Relaxed crystal structures

GePBr (Pnnm), relaxed in r2SCAN:
{"group": "Pnnm", "cell": {"a": 5.508, "b": 16.104, "c": 3.697}, "sites": [["Ge", "4g", 0.4528, 0.2973, 0], ["P", "4g", 0.2074, 0.1783, 0], ["Br", "4g", 0.2204, 0.4184, 0]]}

GePBr (Pnma), relaxed in r2SCAN:
{"group": "Pbnm", "cell": {"a": 5.47, "b": 15.777, "c": 3.701}, "sites": [["Ge", "4c", 0.4451, 0.2997, 0.25], ["P", "4c", 0.2022, 0.1776, 0.25], ["Br", "4c", 0.2173, 0.4247, 0.25]]}

ThPI (R-3m), relaxed in r2SCAN:
{"group": "R-3m", "cell": {"a": 4.694, "c": 33.822}, "sites": [["Th", "6c", 0, 0, 0.115], ["P", "6c", 0, 0, 0.1984], ["I", "6c", 0, 0, 0.3868]]}

SiPCl (P63), relaxed in r2SCAN:
{"group": "P6_3", "cell": {"a": 9.853, "c": 5.938}, "sites": [["Si", "6c", 0.2238, 0.0529, 0], ["P", "6c", 0.2528, 0.0598, 0.3802], ["Cl", "6c", 0.4432, 0.1045, 0.8912]]}

Si2AsPCl2 (P3), relaxed in r2SCAN:
{"group": "P3", "cell": {"a": 9.936, "c": 6.069}, "sites": [["Si", "3d", 0.2223, 0.054, 0], ["Si", "3d", 0.7707, 0.9439, 0.5122], ["As", "3d", 0.2662, 0.0652, 0.3874], ["P", "3d", 0.7474, 0.9387, 0.8861], ["Cl", "3d", 0.4402, 0.1064, 0.8905], ["Cl", "3d", 0.5514, 0.8905, 0.4085]]}

Al2PBr3 (I-42d), relaxed in r2SCAN:
{"group": "I-42d", "cell": {"a": 11.079, "c": 21.829}, "sites": [["Al", "8c", 0, 0, 0.1221], ["Al", "16e", 0.244, 0.0095, 0.0036], ["Al", "8d", 0.7401, 0.25, 0.125], ["P", "16e", 0.8729, 0.1253, 0.064], ["Br", "16e", 0.6312, 0.1309, 0.1887], ["Br", "16e", 0.12, 0.1246, 0.1892], ["Br", "16e", 0.364, 0.1236, 0.0631]]}

Ga2PBr3 (I-42d), relaxed in r2SCAN:
{"group": "I-42d", "cell": {"a": 11.085, "c": 21.889}, "sites": [["Ga", "8c", 0, 0, 0.1203], ["Ga", "16e", 0.242, 0.0104, 0.0036], ["Ga", "8d", 0.741, 0.25, 0.125], ["P", "16e", 0.8715, 0.1258, 0.0638], ["Br", "16e", 0.6292, 0.1304, 0.1892], ["Br", "16e", 0.1217, 0.125, 0.1883], ["Br", "16e", 0.3664, 0.124, 0.0631]]}

Si2PNCl2 (P3), relaxed in r2SCAN:
{"group": "P3", "cell": {"a": 9.831, "c": 5.491}, "sites": [["Si", "3d", 0.2177, 0.0564, 0], ["Si", "3d", 0.81, 0.9497, 0.4336], ["N", "3d", 0.1823, 0.0483, 0.3172], ["P", "3d", 0.7542, 0.9365, 0.8333], ["Cl", "3d", 0.4449, 0.1141, 0.935], ["Cl", "3d", 0.5877, 0.8892, 0.3221]]}

Si2AsPCl2 (P21), relaxed in PBE0:
{"group": "P2_1", "cell": {"a": 7.272, "b": 5.377, "c": 8.258, "beta": 89.24}, "sites": [["Si", "2a", 0.8778, 0.4728, 0.1012], ["Si", "2a", 0.3689, 0.482, 0.1008], ["P", "2a", 0.1208, 0.7332, 0.1229], ["As", "2a", 0.6249, 0.7461, 0.1394], ["Cl", "2a", 0.8767, 0.2779, 0.3158], ["Cl", "2a", 0.3638, 0.2778, 0.3119]]}

Al2PI3 (I-42d), relaxed in r2SCAN:
{"group": "I-42d", "cell": {"a": 11.701, "c": 22.87}, "sites": [["Al", "8c", 0, 0, 0.1178], ["Al", "16e", 0.2333, 0.0026, 0.0037], ["Al", "8d", 0.7651, 0.25, 0.125], ["P", "16e", 0.882, 0.1244, 0.0624], ["I", "16e", 0.6393, 0.1305, 0.1894], ["I", "16e", 0.1275, 0.1263, 0.188], ["I", "16e", 0.3638, 0.1195, 0.0649]]}

Al2PI2Br (I-42d), relaxed in r2SCAN:
{"group": "I-42d", "cell": {"a": 11.561, "c": 22.604}, "sites": [["Al", "8c", 0, 0, 0.1188], ["Al", "16e", 0.2352, 0.0042, 0.0043], ["Al", "8d", 0.7607, 0.25, 0.125], ["P", "16e", 0.8806, 0.1249, 0.0627], ["I", "16e", 0.6351, 0.1248, 0.1884], ["I", "16e", 0.1308, 0.1249, 0.1896], ["Br", "16e", 0.353, 0.1154, 0.0603]]}

Al2PI2Br (I-42d), relaxed in PBE0:
{"group": "I-42d", "cell": {"a": 11.665, "c": 22.572}, "sites": [["Al", "8c", 0, 0, 0.1193], ["Al", "16e", 0.2335, 0.0019, 0.0043], ["Al", "8d", 0.7661, 0.25, 0.125], ["P", "16e", 0.8832, 0.1247, 0.0628], ["Br", "16e", 0.6573, 0.1393, 0.1857], ["I", "16e", 0.1296, 0.1254, 0.1895], ["I", "16e", 0.3639, 0.1185, 0.0664]]}

Al2PI2Br (I-4), relaxed in PBE0:
{"group": "I-4", "cell": {"a": 11.604, "c": 22.408}, "sites": [["Al", "4e", 0, 0, 0.118], ["Al", "4f", 0, 0.5, 0.1276], ["Al", "8g", 0.2372, 0.0034, 0.0029], ["Al", "8g", 0.2316, 0.4949, 0.2455], ["Al", "8g", 0.7619, 0.2505, 0.125], ["P", "8g", 0.8795, 0.1248, 0.062], ["P", "8g", 0.8822, 0.3773, 0.1857], ["I", "8g", 0.1262, 0.1264, 0.19], ["I", "8g", 0.6437, 0.1272, 0.1925], ["I", "8g", 0.6354, 0.3717, 0.0611], ["I", "8g", 0.3652, 0.1225, 0.0654], ["Br", "8g", 0.11, 0.3732, 0.0625], ["Br", "8g", 0.3438, 0.3848, 0.1865]]}

Al2PI2Cl (I-42d), relaxed in r2SCAN:
{"group": "I-42d", "cell": {"a": 11.551, "c": 22.423}, "sites": [["Al", "8c", 0, 0, 0.1199], ["Al", "16e", 0.2343, 0.0048, 0.0048], ["Al", "8d", 0.7606, 0.25, 0.125], ["P", "16e", 0.8812, 0.1247, 0.0631], ["I", "16e", 0.636, 0.1218, 0.1878], ["I", "16e", 0.1314, 0.1245, 0.1913], ["Cl", "16e", 0.3409, 0.1114, 0.0573]]}

Al4P2I3Br3 (I-4), relaxed in PBE0:
{"group": "I-4", "cell": {"a": 11.538, "c": 22.315}, "sites": [["Al", "4e", 0, 0, 0.1178], ["Al", "4f", 0, 0.5, 0.1272], ["Al", "8g", 0.2383, 0.0038, 0.0033], ["Al", "8g", 0.233, 0.4954, 0.2457], ["Al", "8g", 0.7601, 0.2513, 0.1243], ["P", "8g", 0.879, 0.1254, 0.0618], ["P", "8g", 0.8817, 0.3768, 0.1856], ["I", "8g", 0.1295, 0.1264, 0.1889], ["I", "8g", 0.6357, 0.1278, 0.1893], ["I", "8g", 0.6417, 0.3763, 0.0576], ["Br", "8g", 0.1107, 0.3746, 0.061], ["Br", "8g", 0.3472, 0.3838, 0.1877], ["Br", "8g", 0.3546, 0.1117, 0.0617]]}

AlCl3 (C2/m), no spin, relaxed in r2SCAN:
{"group": "C2/m", "cell": {"a": 5.964, "b": 10.325, "c": 6.371, "beta": 107.59}, "sites": [["Al", "4g", 0, 0.1666, 0], ["Cl", "4i", 0.2101, 0, 0.2189], ["Cl", "8j", 0.2503, 0.3201, 0.2181]]}

Al16P8I13Br11 (P1), relaxed in PBE0:
{"group": "P1", "cell": {"a": 11.588, "b": 11.541, "c": 13.81, "alpha": 65.34, "beta": 65.18, "gamma": 89.87}, "sites": [["Al", "1a", 0.882, 0.882, 0.236], ["Al", "1a", 0.1185, 0.1189, 0.7623], ["Al", "1a", 0.8722, 0.3735, 0.2542], ["Al", "1a", 0.6271, 0.1277, 0.7454], ["Al", "1a", 0.2345, 0.0002, 0.0063], ["Al", "1a", 0.7595, 0.9934, 0.0056], ["Al", "1a", 0.0068, 0.7648, 0.9933], ["Al", "1a", 0.9994, 0.2409, 0.9936], ["Al", "1a", 0.9856, 0.2501, 0.4912], ["Al", "1a", 0.5228, 0.2608, 0.4902], ["Al", "1a", 0.74, 0.0133, 0.5092], ["Al", "1a", 0.7499, 0.4784, 0.5101], ["Al", "1a", 0.6361, 0.1241, 0.2507], ["Al", "1a", 0.1125, 0.6253, 0.2525], ["Al", "1a", 0.3741, 0.3661, 0.7491], ["Al", "1a", 0.877, 0.8851, 0.7479], ["P", "1a", 0.8178, 0.0632, 0.1234], ["P", "1a", 0.0586, 0.8127, 0.1237], ["P", "1a", 0.1872, 0.1831, 0.8753], ["P", "1a", 0.9378, 0.9415, 0.8747], ["P", "1a", 0.6968, 0.1921, 0.3708], ["P", "1a", 0.9315, 0.438, 0.3712], ["P", "1a", 0.5622, 0.3047, 0.6288], ["P", "1a", 0.8085, 0.0674, 0.6289], ["I", "1a", 0.937, 0.9355, 0.3805], ["I", "1a", 0.6818, 0.6851, 0.3812], ["I", "1a", 0.3169, 0.0637, 0.6172], ["I", "1a", 0.0624, 0.3196, 0.6203], ["I", "1a", 0.3154, 0.5525, 0.6155], ["I", "1a", 0.0684, 0.8332, 0.6124], ["I", "1a", 0.5772, 0.3101, 0.1189], ["I", "1a", 0.3067, 0.5695, 0.126], ["I", "1a", 0.4308, 0.4257, 0.8796], ["I", "1a", 0.6912, 0.6947, 0.8774], ["I", "1a", 0.2989, 0.0518, 0.1351], ["I", "1a", 0.567, 0.813, 0.1341], ["I", "1a", 0.1885, 0.6967, 0.8695], ["Br", "1a", 0.4699, 0.9469, 0.3781], ["Br", "1a", 0.1472, 0.6762, 0.3815], ["Br", "1a", 0.9476, 0.4145, 0.878], ["Br", "1a", 0.0486, 0.3124, 0.123], ["Br", "1a", 0.8266, 0.5646, 0.1231], ["Br", "1a", 0.4359, 0.9516, 0.8749], ["Br", "1a", 0.6885, 0.1736, 0.8757], ["Br", "1a", 0.158, 0.1987, 0.3729], ["Br", "1a", 0.4692, 0.4307, 0.3718], ["Br", "1a", 0.5697, 0.8424, 0.6261], ["Br", "1a", 0.8021, 0.5311, 0.6286]]}

Al16P8I13Br11 (P1), relaxed in r2SCAN:
{"group": "P1", "cell": {"a": 11.515, "b": 11.464, "c": 13.789, "alpha": 65.47, "beta": 65.32, "gamma": 89.9}, "sites": [["Al", "1a", 0.882, 0.882, 0.236], ["Al", "1a", 0.1177, 0.1181, 0.7639], ["Al", "1a", 0.8715, 0.3726, 0.2557], ["Al", "1a", 0.627, 0.1276, 0.7456], ["Al", "1a", 0.2356, 0.0006, 0.0069], ["Al", "1a", 0.7574, 0.9927, 0.0061], ["Al", "1a", 0.0065, 0.7626, 0.9947], ["Al", "1a", 0.9981, 0.2424, 0.9945], ["Al", "1a", 0.9869, 0.2486, 0.4921], ["Al", "1a", 0.5208, 0.2613, 0.4908], ["Al", "1a", 0.7384, 0.0106, 0.5103], ["Al", "1a", 0.7507, 0.4799, 0.5108], ["Al", "1a", 0.6325, 0.1231, 0.252], ["Al", "1a", 0.1153, 0.6247, 0.2533], ["Al", "1a", 0.3739, 0.3688, 0.7494], ["Al", "1a", 0.8768, 0.8814, 0.7486], ["P", "1a", 0.8162, 0.0634, 0.1239], ["P", "1a", 0.0596, 0.8119, 0.1244], ["P", "1a", 0.187, 0.1841, 0.8763], ["P", "1a", 0.9367, 0.9396, 0.8757], ["P", "1a", 0.6949, 0.1908, 0.3721], ["P", "1a", 0.9323, 0.4377, 0.3723], ["P", "1a", 0.5619, 0.3058, 0.6291], ["P", "1a", 0.8084, 0.0654, 0.6295], ["I", "1a", 0.9387, 0.9348, 0.3809], ["I", "1a", 0.6798, 0.6851, 0.3812], ["I", "1a", 0.3161, 0.061, 0.6186], ["I", "1a", 0.0619, 0.3209, 0.6217], ["I", "1a", 0.3138, 0.5573, 0.6164], ["I", "1a", 0.0684, 0.826, 0.6142], ["I", "1a", 0.5722, 0.311, 0.1211], ["I", "1a", 0.3093, 0.5655, 0.1274], ["I", "1a", 0.4341, 0.4303, 0.8784], ["I", "1a", 0.6895, 0.6898, 0.8774], ["I", "1a", 0.3011, 0.0547, 0.1352], ["I", "1a", 0.5643, 0.8104, 0.1342], ["I", "1a", 0.1896, 0.6935, 0.8711], ["Br", "1a", 0.4642, 0.9455, 0.3781], ["Br", "1a", 0.1547, 0.6773, 0.3804], ["Br", "1a", 0.9446, 0.4173, 0.8799], ["Br", "1a", 0.0501, 0.312, 0.1245], ["Br", "1a", 0.8238, 0.5629, 0.1243], ["Br", "1a", 0.4362, 0.9494, 0.8755], ["Br", "1a", 0.6878, 0.1759, 0.876], ["Br", "1a", 0.1613, 0.1957, 0.3753], ["Br", "1a", 0.4639, 0.431, 0.3737], ["Br", "1a", 0.568, 0.8376, 0.6259], ["Br", "1a", 0.805, 0.5363, 0.6274]]}

Al16P8I13Br11 (P1), relaxed in r2SCAN:
{"group": "P1", "cell": {"a": 11.383, "b": 11.388, "c": 11.607, "alpha": 90.26, "beta": 90.14, "gamma": 90}, "sites": [["Al", "1a", 0.238, 0, 0], ["Al", "1a", 0.7748, 0, 0.0014], ["Al", "1a", 0.0064, 0.231, 0.0011], ["Al", "1a", 0.0069, 0.7683, 0.0008], ["Al", "1a", 0.738, 0.4996, 0.003], ["Al", "1a", 0.275, 0.4999, 0.0011], ["Al", "1a", 0.5066, 0.7314, 0.0022], ["Al", "1a", 0.5069, 0.2684, 0.0015], ["Al", "1a", 0.0061, -0.0009, 0.2459], ["Al", "1a", 0.004, -0.0005, 0.7552], ["Al", "1a", 0.5053, 0.4998, 0.248], ["Al", "1a", 0.5068, 0.4989, 0.7575], ["Al", "1a", 0.2568, 0.7507, 0.2407], ["Al", "1a", 0.7588, 0.2523, 0.2436], ["Al", "1a", 0.2578, 0.2482, 0.7599], ["Al", "1a", 0.7554, 0.7485, 0.7623], ["P", "1a", 0.13, 0.1235, 0.877], ["P", "1a", 0.8822, 0.8754, 0.8785], ["P", "1a", 0.1311, 0.8766, 0.1232], ["P", "1a", 0.8826, 0.1242, 0.1246], ["P", "1a", 0.6305, 0.6231, 0.8801], ["P", "1a", 0.3824, 0.3755, 0.8785], ["P", "1a", 0.6304, 0.376, 0.1258], ["P", "1a", 0.3829, 0.6241, 0.1244], ["I", "1a", 0.3816, 0.1254, 0.1325], ["I", "1a", 0.1319, 0.3755, 0.1324], ["I", "1a", 0.6318, 0.8757, 0.1338], ["I", "1a", 0.8826, 0.6258, 0.1331], ["I", "1a", 0.3819, 0.8737, 0.8693], ["I", "1a", 0.1315, 0.6242, 0.8689], ["I", "1a", 0.6314, 0.1245, 0.8693], ["I", "1a", 0.8801, 0.374, 0.8699], ["I", "1a", 0.1317, 0.1273, 0.3692], ["I", "1a", 0.6319, 0.6254, 0.373], ["I", "1a", 0.6349, 0.1288, 0.3726], ["I", "1a", 0.1296, 0.8713, 0.6321], ["I", "1a", 0.1328, 0.3739, 0.6333], ["Br", "1a", 0.8876, 0.8764, 0.3469], ["Br", "1a", 0.3818, 0.3815, 0.3482], ["Br", "1a", 0.3754, 0.8697, 0.347], ["Br", "1a", 0.1386, 0.6328, 0.3472], ["Br", "1a", 0.8805, 0.3746, 0.3433], ["Br", "1a", 0.881, 0.1184, 0.6546], ["Br", "1a", 0.6244, 0.3783, 0.6529], ["Br", "1a", 0.3899, 0.6201, 0.6531], ["Br", "1a", 0.3797, 0.1282, 0.658], ["Br", "1a", 0.8709, 0.6269, 0.6559], ["Br", "1a", 0.6375, 0.8673, 0.6558]]}
